Relaxed structures: FrLaO2

In FrLaO2, every Fr atom was replaced by Ag, Cs or Au. Each began in the structure of FrLaO2, and the atoms and the lattice relaxed within its symmetry.

FrLaO2 (P63/mmc), relaxed in HSE06 (our DFT code):
{"group": "P6_3/mmc", "cell": {"a": 3.785, "c": 14.015}, "sites": [["Fr", "2c", "1/3", "2/3", 0.25], ["La", "2a", 0, 0, 0], ["O", "4f", "1/3", "2/3", 0.5829]]}

FrLaO2 (P63/mmc), relaxed in SCAN+rVV10 (VASP):
{"group": "P6_3/mmc", "cell": {"a": 3.775, "c": 13.866}, "sites": [["Fr", "2c", "1/3", "2/3", 0.25], ["La", "2a", 0, 0, 0], ["O", "4f", "1/3", "2/3", 0.5836]]}

AgLaO2 (P63/mmc), relaxed in HSE06 (our DFT code):
{"group": "P6_3/mmc", "cell": {"a": 3.677, "c": 11.075}, "sites": [["Ag", "2c", "1/3", "2/3", 0.25], ["La", "2a", 0, 0, 0], ["O", "4f", "1/3", "2/3", 0.6051]]}

AgLaO2 (P63/mmc), relaxed in PBEsol (our DFT code):
{"group": "P6_3/mmc", "cell": {"a": 3.666, "c": 10.637}, "sites": [["Ag", "2c", "1/3", "2/3", 0.25], ["La", "2a", 0, 0, 0], ["O", "4f", "1/3", "2/3", 0.6077]]}

AgLaO2 (P63/mmc), relaxed in SCAN+rVV10 (VASP):
{"group": "P6_3/mmc", "cell": {"a": 3.673, "c": 10.759}, "sites": [["Ag", "2c", "1/3", "2/3", 0.25], ["La", "2a", 0, 0, 0], ["O", "4f", "1/3", "2/3", 0.6076]]}

CsLaO2 (P63/mmc), relaxed in HSE06 (our DFT code):
{"group": "P6_3/mmc", "cell": {"a": 3.76, "c": 13.765}, "sites": [["Cs", "2c", "1/3", "2/3", 0.25], ["La", "2a", 0, 0, 0], ["O", "4f", "1/3", "2/3", 0.5853]]}

CsLaO2 (P63/mmc), relaxed in SCAN+rVV10 (VASP):
{"group": "P6_3/mmc", "cell": {"a": 3.748, "c": 13.655}, "sites": [["Cs", "2c", "1/3", "2/3", 0.25], ["La", "2a", 0, 0, 0], ["O", "4f", "1/3", "2/3", 0.5859]]}

AuLaO2 (P63/mmc), relaxed in HSE06 (our DFT code):
{"group": "P6_3/mmc", "cell": {"a": 3.714, "c": 10.746}, "sites": [["Au", "2c", "1/3", "2/3", 0.25], ["La", "2a", 0, 0, 0], ["O", "4f", "1/3", "2/3", 0.6047]]}

AuLaO2 (P63/mmc), relaxed in PBEsol (our DFT code):
{"group": "P6_3/mmc", "cell": {"a": 3.713, "c": 10.314}, "sites": [["Au", "2c", "1/3", "2/3", 0.25], ["La", "2a", 0, 0, 0], ["O", "4f", "1/3", "2/3", 0.6066]]}

AuLaO2 (P63/mmc), relaxed in SCAN+rVV10 (VASP):
{"group": "P6_3/mmc", "cell": {"a": 3.725, "c": 10.409}, "sites": [["Au", "2c", "1/3", "2/3", 0.25], ["La", "2a", 0, 0, 0], ["O", "4f", "1/3", "2/3", 0.6062]]}

CsLaO2 (P63/mmc), held on the lattice of FrLaO2, relaxed in HSE06 (our DFT code):
{"group": "P6_3/mmc", "cell": {"a": 3.786, "c": 14.018}, "sites": [["Cs", "2c", "1/3", "2/3", 0.25], ["La", "2a", 0, 0, 0], ["O", "4f", "1/3", "2/3", 0.584]]}

CsLaO2 (P63/mmc), held on the lattice of FrLaO2, relaxed in PBEsol (our DFT code):
{"group": "P6_3/mmc", "cell": {"a": 3.762, "c": 13.806}, "sites": [["Cs", "2c", "1/3", "2/3", 0.25], ["La", "2a", 0, 0, 0], ["O", "4f", "1/3", "2/3", 0.5846]]}

CsLaO2 (P63/mmc), held on the lattice of FrLaO2, relaxed in r2SCAN (our DFT code):
{"group": "P6_3/mmc", "cell": {"a": 3.798, "c": 14.008}, "sites": [["Cs", "2c", "1/3", "2/3", 0.25], ["La", "2a", 0, 0, 0], ["O", "4f", "1/3", "2/3", 0.5843]]}

CsLaO2 (P63/mmc), held on the lattice of FrLaO2, relaxed in SCAN+rVV10 (VASP):
{"group": "P6_3/mmc", "cell": {"a": 3.775, "c": 13.866}, "sites": [["Cs", "2c", "1/3", "2/3", 0.25], ["La", "2a", 0, 0, 0], ["O", "4f", "1/3", "2/3", 0.5848]]}
